Relaxed structures from a DFT study of Hf(NEt2)4 adsorbed on bare TiN(100)

They can include metastable forms and reference structures, such as a clean host or a free molecule. Learned potentials proposed many of the starting structures, and made any amorphous part.

A slab (C16H40HfN84Ti80), relaxed in r2SCAN+rVV10 with the first 80 atoms held:
221
Lattice="13.3585 0 0 0 13.3585 0 0 0 30" pbc="T T F"
N 0 0 5
N 6.679 0 5
Ti 4.676 0.668 5
Ti 11.355 0.668 5
N 2.672 1.336 5
N 9.351 1.336 5
Ti 0.668 2.004 5
Ti 7.347 2.004 5
N 5.343 2.672 5
N 12.023 2.672 5
Ti 3.34 3.34 5
Ti 10.019 3.34 5
N 1.336 4.008 5
N 8.015 4.008 5
Ti 6.011 4.676 5
Ti 12.691 4.676 5
N 4.008 5.343 5
N 10.687 5.343 5
Ti 2.004 6.011 5
Ti 8.683 6.011 5
N 0 6.679 5
N 6.679 6.679 5
Ti 4.676 7.347 5
Ti 11.355 7.347 5
N 2.672 8.015 5
N 9.351 8.015 5
Ti 0.668 8.683 5
Ti 7.347 8.683 5
N 5.343 9.351 5
N 12.023 9.351 5
Ti 3.34 10.019 5
Ti 10.019 10.019 5
N 1.336 10.687 5
N 8.015 10.687 5
Ti 6.011 11.355 5
Ti 12.691 11.355 5
N 4.008 12.023 5
N 10.687 12.023 5
Ti 2.004 12.691 5
Ti 8.683 12.691 5
Ti 0 0 7.112
Ti 6.679 0 7.112
N 4.676 0.668 7.112
N 11.355 0.668 7.112
Ti 2.672 1.336 7.112
Ti 9.351 1.336 7.112
N 0.668 2.004 7.112
N 7.347 2.004 7.112
Ti 5.343 2.672 7.112
Ti 12.023 2.672 7.112
N 3.34 3.34 7.112
N 10.019 3.34 7.112
Ti 1.336 4.008 7.112
Ti 8.015 4.008 7.112
N 6.011 4.676 7.112
N 12.691 4.676 7.112
Ti 4.008 5.343 7.112
Ti 10.687 5.343 7.112
N 2.004 6.011 7.112
N 8.683 6.011 7.112
Ti 0 6.679 7.112
Ti 6.679 6.679 7.112
N 4.676 7.347 7.112
N 11.355 7.347 7.112
Ti 2.672 8.015 7.112
Ti 9.351 8.015 7.112
N 0.668 8.683 7.112
N 7.347 8.683 7.112
Ti 5.343 9.351 7.112
Ti 12.023 9.351 7.112
N 3.34 10.019 7.112
N 10.019 10.019 7.112
Ti 1.336 10.687 7.112
Ti 8.015 10.687 7.112
N 6.011 11.355 7.112
N 12.691 11.355 7.112
Ti 4.008 12.023 7.112
Ti 10.687 12.023 7.112
N 2.004 12.691 7.112
N 8.683 12.691 7.112
N 6.682 0.001 9.236
Ti 4.674 0.67 9.22
N 2.666 1.337 9.236
Ti 7.353 2.003 9.225
N 5.343 2.673 9.241
Ti 3.332 3.336 9.227
Ti 10.036 3.328 9.227
N 1.333 4.003 9.23
N 8.018 4.006 9.237
Ti 6.007 4.677 9.22
Ti 12.684 4.654 9.22
N 4.006 5.342 9.239
N 10.684 5.342 9.226
Ti 2.005 6.012 9.221
Ti 8.68 6.009 9.217
N -0.001 6.678 9.233
N 6.678 6.678 9.238
Ti 4.675 7.347 9.219
Ti 11.352 7.346 9.217
N 2.672 8.015 9.237
N 9.35 8.017 9.239
Ti 0.67 8.689 9.213
Ti 7.344 8.68 9.219
N 5.344 9.351 9.238
N 12.024 9.354 9.23
Ti 3.344 10.016 9.219
Ti 10.022 10.028 9.221
N 1.336 10.689 9.23
N 8.016 10.687 9.23
Ti 6.015 11.357 9.219
Ti 12.686 11.376 9.228
N 4.005 12.024 9.238
N 10.692 12.032 9.241
Ti 1.986 12.7 9.228
Ti 8.695 12.696 9.212
N -0.001 0.001 9.269
N 9.361 1.335 9.258
Ti 0.642 1.991 9.251
N 12.023 2.668 9.264
Ti 11.378 0.676 9.369
Ti 6.673 0.001 11.229
Ti 2.684 1.341 11.231
Ti 5.342 2.673 11.233
Ti 1.345 4.019 11.223
Ti 8.012 4.014 11.225
Ti 4.007 5.343 11.233
Ti 10.674 5.363 11.218
Ti 6.679 6.679 11.232
Ti 13.357 6.688 11.216
Ti 2.671 8.011 11.23
Ti 9.348 8.017 11.229
Ti 12.027 9.336 11.215
Ti 5.341 9.351 11.231
Ti 1.349 10.67 11.22
Ti 8.004 10.68 11.215
Ti 4.016 12.02 11.225
Ti 9.34 1.329 11.268
N 12.684 4.7 11.313
N 12.697 11.337 11.348
Ti 10.68 12.007 11.261
N 2.022 12.676 11.342
N 8.664 12.697 11.325
N 4.678 0.667 11.394
N 0.684 2.009 11.373
N 7.349 2.007 11.386
Ti 12.013 2.706 11.37
N 3.342 3.342 11.396
N 10.007 3.355 11.352
N 6.011 4.677 11.39
N 2 6.013 11.393
N 8.678 6.015 11.391
N 4.676 7.346 11.389
N 11.354 7.351 11.389
N 0.669 8.681 11.384
N 7.346 8.684 11.388
N 3.343 10.016 11.39
N 10.016 10.015 11.372
N 6.012 11.352 11.391
Ti 0.021 13.323 11.371
N 11.369 0.672 11.641
H 9.155 11.838 13.282
H 0.791 3.311 13.394
H 10.985 4.839 13.422
H 2.242 0.405 13.455
H 12.472 10.509 13.511
H 10.91 11.703 13.501
H 13.264 4.812 13.588
H 1.515 11.45 13.554
H 9.398 2.732 13.747
N 12.097 3.086 13.816
H 7.634 1.245 13.888
H 1.124 1.678 13.896
N 0.284 13.121 13.884
C 0.027 3.807 14.005
C 9.961 11.939 14.022
H 7.32 12.876 14.118
C 1.429 0.667 14.158
Hf 11.853 0.93 14.152
C 11.056 4.053 14.201
C 0.723 11.763 14.263
C 13.059 10.654 14.416
C 9.686 3.483 14.486
H 8.935 4.278 14.452
N 10.052 13.303 14.502
C 7.596 0.446 14.632
H 0.234 9.723 14.62
H 9.964 9.871 14.61
H 11.383 4.612 15.087
C 9.751 10.841 15.066
H 12.38 10.833 15.247
H 1.241 11.825 15.225
H 6.797 0.675 15.342
C 8.932 0.293 15.361
C 0.587 3.933 15.414
H 1.564 4.421 15.351
H 8.716 10.82 15.412
H 9.649 3.035 15.479
C 2.045 0.694 15.556
H 2.745 1.532 15.596
H 2.615 13.152 15.787
H 9.169 1.214 15.893
H 0.712 2.959 15.878
H 10.396 10.97 15.936
H 13.318 4.545 16.063
H 8.798 12.891 16.14
N 12.075 1.196 16.221
H 12.422 12.504 16.233
H 1.289 0.846 16.325
H 11.68 3.206 16.516
C 12.288 13.311 16.958
C 11.746 2.297 17.111
H 10.225 12.822 17.457
H 13.239 13.348 17.515
H 10.744 2.156 17.553
H 0.389 2.659 17.908
C 11.196 12.892 17.942
C 12.724 2.538 18.263
H 11.439 11.912 18.362
H 11.104 0.231 18.775
H 12.443 3.447 18.8
H 12.718 1.719 18.984

A slab (C16H40HfN84Ti80), relaxed in r2SCAN+rVV10 with the first 80 atoms held:
221
Lattice="13.3585 0 0 0 13.3585 0 0 0 30" pbc="T T F"
N 0 0 5
N 6.679 0 5
Ti 4.676 0.668 5
Ti 11.355 0.668 5
N 2.672 1.336 5
N 9.351 1.336 5
Ti 0.668 2.004 5
Ti 7.347 2.004 5
N 5.343 2.672 5
N 12.023 2.672 5
Ti 3.34 3.34 5
Ti 10.019 3.34 5
N 1.336 4.008 5
N 8.015 4.008 5
Ti 6.011 4.676 5
Ti 12.691 4.676 5
N 4.008 5.343 5
N 10.687 5.343 5
Ti 2.004 6.011 5
Ti 8.683 6.011 5
N 0 6.679 5
N 6.679 6.679 5
Ti 4.676 7.347 5
Ti 11.355 7.347 5
N 2.672 8.015 5
N 9.351 8.015 5
Ti 0.668 8.683 5
Ti 7.347 8.683 5
N 5.343 9.351 5
N 12.023 9.351 5
Ti 3.34 10.019 5
Ti 10.019 10.019 5
N 1.336 10.687 5
N 8.015 10.687 5
Ti 6.011 11.355 5
Ti 12.691 11.355 5
N 4.008 12.023 5
N 10.687 12.023 5
Ti 2.004 12.691 5
Ti 8.683 12.691 5
Ti 0 0 7.112
Ti 6.679 0 7.112
N 4.676 0.668 7.112
N 11.355 0.668 7.112
Ti 2.672 1.336 7.112
Ti 9.351 1.336 7.112
N 0.668 2.004 7.112
N 7.347 2.004 7.112
Ti 5.343 2.672 7.112
Ti 12.023 2.672 7.112
N 3.34 3.34 7.112
N 10.019 3.34 7.112
Ti 1.336 4.008 7.112
Ti 8.015 4.008 7.112
N 6.011 4.676 7.112
N 12.691 4.676 7.112
Ti 4.008 5.343 7.112
Ti 10.687 5.343 7.112
N 2.004 6.011 7.112
N 8.683 6.011 7.112
Ti 0 6.679 7.112
Ti 6.679 6.679 7.112
N 4.676 7.347 7.112
N 11.355 7.347 7.112
Ti 2.672 8.015 7.112
Ti 9.351 8.015 7.112
N 0.668 8.683 7.112
N 7.347 8.683 7.112
Ti 5.343 9.351 7.112
Ti 12.023 9.351 7.112
N 3.34 10.019 7.112
N 10.019 10.019 7.112
Ti 1.336 10.687 7.112
Ti 8.015 10.687 7.112
N 6.011 11.355 7.112
N 12.691 11.355 7.112
Ti 4.008 12.023 7.112
Ti 10.687 12.023 7.112
N 2.004 12.691 7.112
N 8.683 12.691 7.112
N 0 -0.001 9.241
N 6.679 0.001 9.239
Ti 4.678 0.671 9.22
Ti 11.354 0.666 9.221
N 2.673 1.336 9.238
N 9.351 1.336 9.239
Ti 0.671 2.007 9.221
Ti 7.35 2.005 9.221
N 5.344 2.673 9.241
N 12.024 2.671 9.236
Ti 3.34 3.348 9.227
Ti 10.02 3.341 9.222
N 1.335 4.01 9.239
N 8.014 4.008 9.242
Ti 6.005 4.678 9.229
Ti 12.691 4.678 9.227
N 4.006 5.346 9.235
N 10.688 5.344 9.238
Ti 2.005 6.012 9.24
Ti 8.687 6.01 9.226
N 6.68 6.679 9.242
Ti 4.671 7.345 9.23
Ti 11.356 7.347 9.227
N 2.669 8.015 9.247
N 9.35 8.015 9.241
Ti 0.666 8.685 9.237
Ti 7.345 8.683 9.223
N 12.022 9.35 9.232
N 5.343 9.35 9.238
Ti 3.339 10.017 9.22
Ti 10.022 10.018 9.226
N 1.336 10.686 9.231
N 8.016 10.686 9.242
Ti 12.694 11.349 9.227
Ti 6.012 11.354 9.223
N 4.009 12.024 9.235
N 10.687 12.022 9.24
Ti 2.002 12.686 9.223
Ti 8.681 12.69 9.22
N 0.001 6.68 9.25
Ti 6.681 0 11.233
Ti 2.672 1.331 11.229
Ti 9.35 1.336 11.232
Ti 5.348 2.67 11.233
Ti 12.021 2.663 11.225
Ti 1.334 4.003 11.242
Ti 8.016 4.007 11.235
Ti 4.002 5.347 11.248
Ti 10.685 5.339 11.242
Ti 6.684 6.678 11.233
Ti 9.349 8.014 11.233
Ti 5.344 9.353 11.238
Ti 12.02 9.358 11.237
Ti 1.343 10.693 11.236
Ti 8.014 10.687 11.235
Ti 4.013 12.03 11.222
Ti 10.686 12.026 11.231
Ti 0.001 13.357 11.232
Ti 13.35 6.677 11.257
Ti 2.666 8.027 11.255
N 3.347 10.021 11.35
N 4.678 0.669 11.39
N 11.355 0.667 11.391
N 0.667 1.999 11.382
N 7.348 2.004 11.392
N 3.34 3.333 11.379
N 10.019 3.336 11.387
N 6.013 4.675 11.396
N 12.693 4.669 11.373
N 2 6.013 11.396
N 8.682 6.011 11.398
N 11.353 7.347 11.376
N 4.677 7.35 11.38
N 0.667 8.686 11.387
N 7.348 8.683 11.393
N 10.016 10.02 11.392
N 6.011 11.357 11.394
N 12.69 11.36 11.39
N 2.008 12.693 11.392
N 8.684 12.691 11.391
H 11.665 4.698 13.529
H 3.715 4.8 13.496
H 12.738 9.224 13.458
H 1.07 10.284 13.583
H 2.762 10.773 13.606
H 2.277 3.142 13.707
H 3.832 6.554 13.706
H 4.935 8.458 13.697
H 10.83 7.608 13.886
H 0.65 3.81 13.962
H 11.225 9.983 14.025
H 4.815 10.196 14.063
H 10.244 5.542 14.205
C 1.965 10.334 14.22
C 3.726 5.612 14.254
C 12.039 9.31 14.302
C 1.521 3.37 14.464
C 11.137 4.96 14.451
H 5.858 5.428 14.483
C 4.839 9.195 14.502
N 2.318 8.975 14.596
C 11.528 7.937 14.67
N 12.604 6.976 14.83
H 1.206 2.42 14.906
H 10.8 4.031 14.919
N 2.453 5.628 14.957
H 1.327 12.251 14.964
C 4.968 5.407 15.118
H 5.734 9.131 15.126
H 12.599 9.779 15.116
Hf 1.269 7.281 15.169
C 3.588 8.913 15.332
C 12.083 5.722 15.375
C 1.662 11.292 15.37
C 2.075 4.332 15.509
H 4.958 4.444 15.632
H 12.921 5.063 15.619
H 10.942 7.995 15.604
H 3.691 7.906 15.765
H 5.061 6.192 15.871
H 2.932 3.867 16.014
H 0.879 10.901 16.023
H 2.544 11.486 15.983
H 3.568 9.587 16.2
H 1.334 4.494 16.299
H 11.571 5.929 16.33
H 12.846 8.475 17.126
N 1.235 7.352 17.208
H 2.967 6.255 17.483
C 0.177 8.092 17.887
C 2.25 6.804 18.099
H 1.314 9.92 18.15
H 12.929 7.425 18.518
H 2.821 7.606 18.592
H 1.106 5.067 18.715
C 0.671 9.261 18.737
H 13.185 9.844 19.112
C 1.699 5.864 19.169
H 1.243 8.918 19.601
H 2.519 5.407 19.728
H 1.064 6.387 19.887

The free adsorbate (C16H40HfN4), relaxed in r2SCAN+rVV10:
61
C16H40HfN4
Hf 0.055 -0.005 -0.241
C -2.406 -2.44 -2.757
C -2.154 -1.09 -2.088
N -1.545 -1.162 -0.765
C -2.284 -1.966 0.198
C -3.683 -1.443 0.512
H -1.492 -3.033 -2.803
H -3.16 -3.02 -2.224
H -2.77 -2.287 -3.775
H -1.493 -0.494 -2.727
H -3.11 -0.541 -2.055
H -2.354 -3.011 -0.137
H -1.707 -1.998 1.128
H -3.633 -0.405 0.85
H -4.335 -1.484 -0.362
H -4.149 -2.041 1.299
C -1.231 -0.564 3.627
C 0.006 -0.512 2.734
N -0.023 0.543 1.731
C 0.023 1.897 2.261
C 1.29 2.223 3.049
H -1.186 -1.423 4.3
H -2.139 -0.641 3.025
H -1.313 0.333 4.242
H 0.901 -0.436 3.369
H 0.113 -1.474 2.213
H -0.854 2.107 2.893
H -0.043 2.588 1.415
H 2.179 2.022 2.447
H 1.365 1.636 3.966
H 1.299 3.277 3.334
C 1.191 -3.069 -1.739
C 2.258 -2.323 -0.964
N 1.802 -1.033 -0.489
C 2.89 -0.197 0.009
C 3.579 -0.713 1.269
H 0.313 -3.254 -1.117
H 0.865 -2.485 -2.603
H 1.574 -4.027 -2.094
H 3.14 -2.176 -1.61
H 2.6 -2.956 -0.131
H 2.494 0.808 0.223
H 3.641 -0.05 -0.786
H 4.073 -1.669 1.091
H 4.338 -0.006 1.609
H 2.849 -0.847 2.069
C -2.107 2.309 -0.763
C -0.802 2.727 -1.423
N 0.204 1.677 -1.399
C 1.347 1.98 -2.251
C 2.18 3.175 -1.793
H -2.577 1.484 -1.299
H -2.808 3.146 -0.745
H -1.956 1.995 0.275
H -1.006 3.017 -2.467
H -0.432 3.637 -0.925
H 1 2.163 -3.281
H 1.987 1.094 -2.296
H 3.06 3.293 -2.429
H 2.518 3.036 -0.763
H 1.614 4.106 -1.839

A slab (C16H40HfN84Ti80), relaxed in rev-vdW-DF2 with the first 80 atoms held:
221
Lattice="13.3772 0 0 0 13.3772 0 0 0 30.042" pbc="T T F"
N 0 0 5.007
N 6.688 0 5.007
Ti 4.683 0.669 5.007
Ti 11.371 0.669 5.007
N 2.676 1.338 5.007
N 9.364 1.338 5.007
Ti 0.669 2.007 5.007
Ti 7.357 2.007 5.007
N 5.351 2.676 5.007
N 12.04 2.676 5.007
Ti 3.345 3.345 5.007
Ti 10.033 3.345 5.007
N 1.338 4.014 5.007
N 8.026 4.014 5.007
Ti 6.019 4.683 5.007
Ti 12.709 4.683 5.007
N 4.014 5.351 5.007
N 10.702 5.351 5.007
Ti 2.007 6.019 5.007
Ti 8.695 6.019 5.007
N 0 6.688 5.007
N 6.688 6.688 5.007
Ti 4.683 7.357 5.007
Ti 11.371 7.357 5.007
N 2.676 8.026 5.007
N 9.364 8.026 5.007
Ti 0.669 8.695 5.007
Ti 7.357 8.695 5.007
N 5.351 9.364 5.007
N 12.04 9.364 5.007
Ti 3.345 10.033 5.007
Ti 10.033 10.033 5.007
N 1.338 10.702 5.007
N 8.026 10.702 5.007
Ti 6.019 11.371 5.007
Ti 12.709 11.371 5.007
N 4.014 12.04 5.007
N 10.702 12.04 5.007
Ti 2.007 12.709 5.007
Ti 8.695 12.709 5.007
Ti 0 0 7.122
Ti 6.688 0 7.122
N 4.683 0.669 7.122
N 11.371 0.669 7.122
Ti 2.676 1.338 7.122
Ti 9.364 1.338 7.122
N 0.669 2.007 7.122
N 7.357 2.007 7.122
Ti 5.351 2.676 7.122
Ti 12.04 2.676 7.122
N 3.345 3.345 7.122
N 10.033 3.345 7.122
Ti 1.338 4.014 7.122
Ti 8.026 4.014 7.122
N 6.019 4.683 7.122
N 12.709 4.683 7.122
Ti 4.014 5.351 7.122
Ti 10.702 5.351 7.122
N 2.007 6.019 7.122
N 8.695 6.019 7.122
Ti 0 6.688 7.122
Ti 6.688 6.688 7.122
N 4.683 7.357 7.122
N 11.371 7.357 7.122
Ti 2.676 8.026 7.122
Ti 9.364 8.026 7.122
N 0.669 8.695 7.122
N 7.357 8.695 7.122
Ti 5.351 9.364 7.122
Ti 12.04 9.364 7.122
N 3.345 10.033 7.122
N 10.033 10.033 7.122
Ti 1.338 10.702 7.122
Ti 8.026 10.702 7.122
N 6.019 11.371 7.122
N 12.709 11.371 7.122
Ti 4.014 12.04 7.122
Ti 10.702 12.04 7.122
N 2.007 12.709 7.122
N 8.695 12.709 7.122
N 6.69 0.001 9.249
Ti 4.68 0.67 9.229
N 2.669 1.339 9.248
Ti 7.362 2.007 9.234
Ti 3.338 3.341 9.236
Ti 10.05 3.333 9.238
N 1.335 4.008 9.244
N 8.028 4.012 9.249
Ti 6.015 4.683 9.23
Ti 12.701 4.661 9.232
N 10.699 5.35 9.238
Ti 2.007 6.021 9.23
Ti 8.692 6.018 9.228
N 13.376 6.686 9.247
Ti 4.682 7.357 9.229
Ti 11.368 7.356 9.226
Ti 0.671 8.7 9.223
Ti 7.355 8.693 9.229
N 12.04 9.367 9.245
Ti 3.348 10.03 9.229
Ti 10.035 10.04 9.231
N 1.337 10.704 9.242
N 8.027 10.702 9.243
Ti 6.022 11.371 9.227
Ti 12.705 11.392 9.242
Ti 1.989 12.717 9.238
Ti 8.706 12.713 9.223
N -0.001 0.001 9.28
N 9.373 1.337 9.269
Ti 0.643 1.994 9.264
N 5.35 2.676 9.255
N 12.039 2.672 9.277
N 4.011 5.35 9.254
N 6.687 6.688 9.252
N 2.675 8.026 9.252
N 9.363 8.027 9.252
N 5.351 9.364 9.252
N 4.01 12.04 9.251
N 10.707 12.049 9.252
Ti 11.394 0.678 9.357
Ti 6.68 0.001 11.24
Ti 2.688 1.341 11.245
Ti 5.351 2.677 11.248
Ti 1.345 4.023 11.238
Ti 8.022 4.019 11.239
Ti 4.012 5.351 11.249
Ti 10.689 5.37 11.232
Ti 6.688 6.689 11.248
Ti 13.376 6.696 11.232
Ti 2.675 8.023 11.246
Ti 9.361 8.029 11.244
Ti 5.349 9.364 11.247
Ti 12.043 9.351 11.232
Ti 1.348 10.685 11.235
Ti 8.016 10.697 11.231
Ti 4.021 12.035 11.239
Ti 9.354 1.331 11.278
N 12.701 4.703 11.336
Ti 10.693 12.026 11.268
N 8.677 12.716 11.342
N 4.683 0.667 11.406
N 0.683 2.013 11.395
N 7.359 2.008 11.406
Ti 12.025 2.705 11.381
N 3.346 3.346 11.41
N 10.021 3.359 11.364
N 6.019 4.683 11.404
N 2.003 6.02 11.407
N 8.69 6.023 11.405
N 4.682 7.357 11.403
N 11.369 7.361 11.402
N 0.669 8.693 11.399
N 7.356 8.696 11.403
N 3.347 10.029 11.403
N 10.028 10.031 11.39
N 6.02 11.369 11.405
N 12.714 11.353 11.371
N 2.021 12.694 11.356
Ti 0.02 13.35 11.379
N 11.379 0.669 11.634
H 11.021 4.88 13.436
H 9.013 11.957 13.376
H 2.338 0.299 13.484
H 0.767 3.278 13.476
H 1.465 11.425 13.549
H 10.767 11.657 13.493
H 13.272 4.806 13.606
H 12.416 10.607 13.591
H 9.364 2.775 13.75
H 1.287 1.672 13.842
N 12.074 3.096 13.879
N 0.337 13.174 13.937
H 7.698 1.248 14.036
C 13.374 3.807 14.066
C 9.869 11.962 14.077
C 1.534 0.655 14.167
Hf 11.906 0.935 14.225
C 11.035 4.089 14.226
H 8.902 4.387 14.333
C 0.724 11.793 14.299
C 9.63 3.569 14.463
C 13.008 10.76 14.502
H 7.301 12.94 14.454
H 9.642 9.879 14.577
N 10.108 13.305 14.586
H 0.097 9.798 14.768
C 7.676 0.518 14.861
H 11.349 4.652 15.126
C 9.618 10.848 15.1
H 1.302 11.827 15.239
H 12.331 11.04 15.319
H 1.515 4.491 15.415
C 9.057 0.355 15.506
H 9.511 3.181 15.483
C 0.538 3.986 15.482
C 2.142 0.728 15.573
H 6.943 0.864 15.607
H 2.931 1.497 15.556
H 8.624 10.948 15.562
H 10.367 10.828 15.903
H 2.619 13.166 15.885
H 9.358 1.304 15.968
H 0.675 3.023 15.984
H 13.265 4.615 16.107
H 1.397 1.015 16.323
N 12.174 1.196 16.299
H 8.96 13.019 16.347
H 12.909 12.617 16.423
H 11.566 3.177 16.513
C 12.54 0.022 17.1
C 11.685 2.287 17.142
H 10.59 12.452 17.387
H 10.668 2.062 17.536
H 0.027 0.261 17.754
C 11.441 12.798 17.984
H 0.225 2.847 18.059
C 12.56 2.657 18.348
H 11.845 11.937 18.539
H 11.064 0.141 18.724
H 12.165 3.573 18.815
H 12.561 1.873 19.119

A slab (C16H40HfN84Ti80), relaxed in vdW-DF2 with the first 80 atoms held:
221
Lattice="13.6898 0 0 0 13.6898 0 0 0 30.744" pbc="T T F"
N 0 0 5.124
N 6.845 0 5.124
Ti 4.792 0.685 5.124
Ti 11.637 0.685 5.124
N 2.738 1.369 5.124
N 9.583 1.369 5.124
Ti 0.685 2.054 5.124
Ti 7.529 2.054 5.124
N 5.476 2.738 5.124
N 12.321 2.738 5.124
Ti 3.423 3.423 5.124
Ti 10.268 3.423 5.124
N 1.369 4.107 5.124
N 8.214 4.107 5.124
Ti 6.16 4.792 5.124
Ti 13.006 4.792 5.124
N 4.107 5.476 5.124
N 10.952 5.476 5.124
Ti 2.054 6.16 5.124
Ti 8.898 6.16 5.124
N 0 6.845 5.124
N 6.845 6.845 5.124
Ti 4.792 7.529 5.124
Ti 11.637 7.529 5.124
N 2.738 8.214 5.124
N 9.583 8.214 5.124
Ti 0.685 8.898 5.124
Ti 7.529 8.898 5.124
N 5.476 9.583 5.124
N 12.321 9.583 5.124
Ti 3.423 10.268 5.124
Ti 10.268 10.268 5.124
N 1.369 10.952 5.124
N 8.214 10.952 5.124
Ti 6.16 11.637 5.124
Ti 13.006 11.637 5.124
N 4.107 12.321 5.124
N 10.952 12.321 5.124
Ti 2.054 13.006 5.124
Ti 8.898 13.006 5.124
Ti 0 0 7.288
Ti 6.845 0 7.288
N 4.792 0.685 7.288
N 11.637 0.685 7.288
Ti 2.738 1.369 7.288
Ti 9.583 1.369 7.288
N 0.685 2.054 7.288
N 7.529 2.054 7.288
Ti 5.476 2.738 7.288
Ti 12.321 2.738 7.288
N 3.423 3.423 7.288
N 10.268 3.423 7.288
Ti 1.369 4.107 7.288
Ti 8.214 4.107 7.288
N 6.16 4.792 7.288
N 13.006 4.792 7.288
Ti 4.107 5.476 7.288
Ti 10.952 5.476 7.288
N 2.054 6.16 7.288
N 8.898 6.16 7.288
Ti 0 6.845 7.288
Ti 6.845 6.845 7.288
N 4.792 7.529 7.288
N 11.637 7.529 7.288
Ti 2.738 8.214 7.288
Ti 9.583 8.214 7.288
N 0.685 8.898 7.288
N 7.529 8.898 7.288
Ti 5.476 9.583 7.288
Ti 12.321 9.583 7.288
N 3.423 10.268 7.288
N 10.268 10.268 7.288
Ti 1.369 10.952 7.288
Ti 8.214 10.952 7.288
N 6.16 11.637 7.288
N 13.006 11.637 7.288
Ti 4.107 12.321 7.288
Ti 10.952 12.321 7.288
N 2.054 13.006 7.288
N 8.898 13.006 7.288
N 0 0 9.48
N 6.845 0 9.486
Ti 4.786 0.687 9.456
Ti 11.635 0.681 9.46
N 2.738 1.369 9.471
N 9.583 1.369 9.479
Ti 0.689 2.052 9.454
Ti 7.53 2.052 9.453
N 5.476 2.738 9.485
N 12.322 2.737 9.48
Ti 3.421 3.418 9.456
Ti 10.266 3.422 9.45
N 1.369 4.108 9.481
N 8.212 4.107 9.48
Ti 6.159 4.792 9.452
Ti 13.005 4.793 9.452
N 4.107 5.475 9.485
N 10.951 5.476 9.481
Ti 2.055 6.162 9.451
Ti 8.898 6.16 9.45
N 0 6.845 9.483
N 6.845 6.845 9.483
Ti 4.792 7.531 9.451
Ti 11.636 7.53 9.451
N 2.739 8.214 9.484
N 9.583 8.215 9.484
Ti 0.684 8.896 9.451
Ti 7.529 8.898 9.451
N 5.477 9.584 9.483
N 12.321 9.582 9.478
Ti 3.424 10.266 9.451
Ti 10.269 10.272 9.456
N 1.369 10.952 9.482
N 8.214 10.952 9.484
Ti 6.161 11.637 9.451
Ti 13.002 11.638 9.456
N 4.108 12.32 9.482
N 10.952 12.321 9.476
Ti 2.056 13.01 9.455
Ti 8.905 13.005 9.458
Ti 0.005 0.001 11.521
Ti 6.846 -0.001 11.525
Ti 2.737 1.371 11.526
Ti 9.583 1.372 11.521
Ti 5.477 2.738 11.524
Ti 12.323 2.738 11.516
Ti 1.368 4.112 11.517
Ti 8.212 4.11 11.517
Ti 4.107 5.476 11.524
Ti 10.952 5.477 11.519
Ti 0 6.845 11.523
Ti 6.845 6.846 11.522
Ti 2.738 8.214 11.523
Ti 9.582 8.213 11.522
Ti 5.476 9.582 11.523
Ti 12.322 9.579 11.516
Ti 1.372 10.949 11.518
Ti 8.211 10.951 11.523
Ti 4.109 12.319 11.52
Ti 10.949 12.321 11.528
N 0.681 2.056 11.647
N 10.267 3.424 11.646
N 13.01 11.633 11.648
N 4.794 0.684 11.662
N 11.639 0.687 11.665
N 7.531 2.056 11.663
N 3.422 3.425 11.664
N 6.161 4.792 11.661
N 13.005 4.791 11.663
N 2.054 6.161 11.662
N 8.899 6.16 11.662
N 4.792 7.529 11.661
N 11.636 7.529 11.662
N 0.685 8.899 11.662
N 7.529 8.898 11.662
N 3.422 10.268 11.663
N 10.267 10.265 11.656
N 6.161 11.636 11.662
N 2.052 13.001 11.651
N 8.896 13.006 11.665
H 2.573 1.048 13.872
H 10.831 12.179 14.114
H 12.586 12.221 14.225
H 11.397 3.771 14.254
H 10.319 1.46 14.403
H 11.883 9.896 14.354
H 1.405 2.228 14.452
H 9.162 2.794 14.606
H 0.876 11.289 14.741
C 2.077 1.435 14.785
C 11.685 12.021 14.806
H 2.863 12.765 14.76
C 10.028 2.295 15.049
H 0.103 4.127 15.001
H 3.662 2.873 15.168
C 11.173 3.294 15.224
C 11.682 10.53 15.225
N 1.284 0.336 15.377
H 10.718 10.22 15.631
H 9.01 11.755 15.593
C 2.15 12.835 15.596
H 8.879 13.512 15.551
C 3.186 2.032 15.682
C 1.39 11.506 15.681
N 12.406 2.7 15.779
H 3.96 1.296 15.908
H 10.817 4.101 15.879
H 2.089 10.69 15.883
N 11.63 12.995 15.911
H 9.723 1.882 16.013
C 13.466 3.726 15.977
H 12.45 10.33 15.973
Hf 13.084 0.778 16.25
C 9.101 12.661 16.196
H 0.653 3.236 16.418
H 12.373 5.584 16.414
H 0.644 11.508 16.482
H 2.758 12.957 16.506
H 2.773 2.392 16.629
C 13.091 4.916 16.891
C 10.497 12.782 16.853
H 8.337 12.613 16.977
H 0.299 5.5 17.111
H 10.669 11.883 17.465
H 10.484 13.622 17.555
H 12.667 4.569 17.835
H 1.084 13.001 18.234
N 13.298 0.807 18.32
H 11.906 2.328 18.67
H 12.681 11.829 18.975
C 0.438 13.465 18.987
C 12.614 1.732 19.252
H 0.484 3.261 19.312
H 1.123 0.238 19.709
C 13.321 12.35 19.691
H 12.015 1.171 19.984
C 13.562 2.687 20.013
H 0.309 11.622 20.145
H 12.685 12.751 20.484
H 12.983 3.388 20.621
H 0.543 2.146 20.683
